Relaxed point defects in MgSiN2 (Pna21)

Each is one defect in a periodic cell, named by the atoms that it adds and removes. Nearby atoms may have rearranged, and its site needn't be the most stable one. Unless it was free, the lattice is the bulk crystal's, which may come from another functional.

One Si vacancy (Mg32N64Si31, net moment 4 μB), relaxed in r2SCAN:
127
Lattice="0 6.4531 -9.9701 0 0 -19.9403 -10.5439 -12.9062 9.9701" pbc="T T T"
Si -0.395 5.591 -27.367
N -0.268 5.805 -25.641
Si -2.274 2.41 -24.919
N -2.389 2.608 -23.194
Mg -3.067 0.782 -22.489
Mg -0.444 2.414 -22.482
Si -5.638 -0.807 -22.435
Si -0.363 5.641 -22.434
N -5.534 -0.609 -20.704
N -0.248 5.84 -20.705
N -0.734 2.488 -20.452
N -3.24 1.01 -20.387
Mg -4.779 -2.394 -19.999
Si -7.449 -3.977 -19.935
Mg -2.167 -0.723 -19.939
Si -2.363 2.44 -19.919
N -7.628 -3.81 -18.219
N -2.454 2.602 -18.196
N -4.7 -2.216 -17.888
N -2.075 -1.015 -17.863
Mg -8.333 -5.646 -17.581
Mg -0.486 2.467 -17.585
Mg -5.705 -4.015 -17.503
Mg -3.09 0.785 -17.472
Si -3.018 -2.426 -17.437
Si -5.646 -0.805 -17.44
Si -0.371 5.646 -17.447
N -2.901 -2.621 -15.71
N -5.53 -0.614 -15.712
N -0.255 5.839 -15.72
N -8.488 -5.449 -15.42
N -5.846 -4.238 -15.405
N -3.218 0.998 -15.383
N -0.591 2.21 -15.428
Mg -10.09 -8.91 -14.992
Mg -7.471 -7.24 -15.031
Si -4.9 -5.646 -14.954
Si -7.536 -4.047 -14.963
Mg -4.838 -2.438 -15.015
Mg -2.207 -0.802 -14.997
Si -2.269 2.413 -14.954
N -5.004 -5.839 -13.224
N -7.639 -3.857 -13.232
N -2.376 2.607 -13.221
N -9.957 -8.677 -12.905
N -7.324 -7.456 -12.92
N -4.702 -2.219 -12.915
N -2.058 -1.011 -12.897
Si -8.267 -8.867 -12.47
Mg -8.354 -5.665 -12.53
Mg -5.712 -4.024 -12.524
Si -3.017 -2.418 -12.471
Si -5.649 -0.808 -12.464
Mg -3.079 0.791 -12.52
Mg -0.437 2.436 -12.529
Si -0.368 5.603 -12.535
N -0.354 5.654 -10.807
N -8.136 -9.049 -10.737
N -2.955 -2.586 -10.732
N -5.53 -0.603 -10.734
N -8.485 -5.455 -10.417
N -5.856 -4.228 -10.412
N -3.197 1.007 -10.41
N -0.569 2.219 -10.417
Mg -10.051 -8.864 -10.018
Mg -7.454 -7.232 -10.025
Si -4.918 -5.643 -9.964
Si -7.545 -4.043 -9.975
Mg -4.867 -2.417 -10.015
Mg -2.18 -0.797 -10.033
Si -2.254 2.427 -9.972
N -5.021 -5.838 -8.235
N -7.66 -3.841 -8.244
N -2.385 2.612 -8.24
N -10.31 -12.278 -7.986
N -9.959 -8.666 -7.914
N -7.333 -7.443 -7.919
N -4.713 -2.214 -7.918
N -2.063 -1.015 -7.918
Si -8.269 -8.859 -7.473
Mg -8.36 -5.657 -7.536
Mg -5.721 -4.019 -7.535
Si -3.031 -2.415 -7.465
Si -5.652 -0.806 -7.47
Mg -3.087 0.789 -7.549
Mg -0.458 2.418 -7.524
N -8.149 -9.068 -5.752
N -2.907 -2.617 -5.741
N -5.53 -0.616 -5.743
N -8.486 -5.449 -5.429
N -5.849 -4.233 -5.43
N -3.214 1.002 -5.442
N -0.581 2.214 -5.419
Mg -10.097 -8.91 -5.102
Mg -2.198 -0.794 -5.078
Si -10.177 -12.098 -4.998
Mg -7.466 -7.249 -5.045
Si -4.907 -5.644 -4.976
Si -7.535 -4.04 -4.98
Mg -4.835 -2.433 -5.034
N -10.288 -12.29 -3.261
N -7.647 -3.841 -3.256
N -5.019 -5.835 -3.248
N -9.949 -8.699 -3.022
N -7.329 -7.471 -2.952
N -2.062 -1.014 -2.997
N -4.69 -2.221 -2.929
Si -8.278 -8.883 -2.519
Mg -8.353 -5.669 -2.55
Mg -5.712 -4.015 -2.549
Si -2.994 -2.412 -2.5
N -8.174 -9.081 -0.782
N -2.851 -2.579 -0.761
N -8.141 -5.469 -0.506
N -5.769 -4.182 -0.44
Si -10.174 -12.098 -0.002
Mg -10.081 -8.916 -0.021
Mg -7.461 -7.305 -0.035
Si -4.889 -5.637 0.003
N -10.294 -12.291 1.729
N -5.026 -5.837 1.73
N -9.977 -8.697 2.068
N -7.336 -7.471 2.059
Si -8.282 -8.878 2.507
N -8.164 -9.071 4.23
Si -10.172 -12.101 4.989
N -10.28 -12.302 6.724
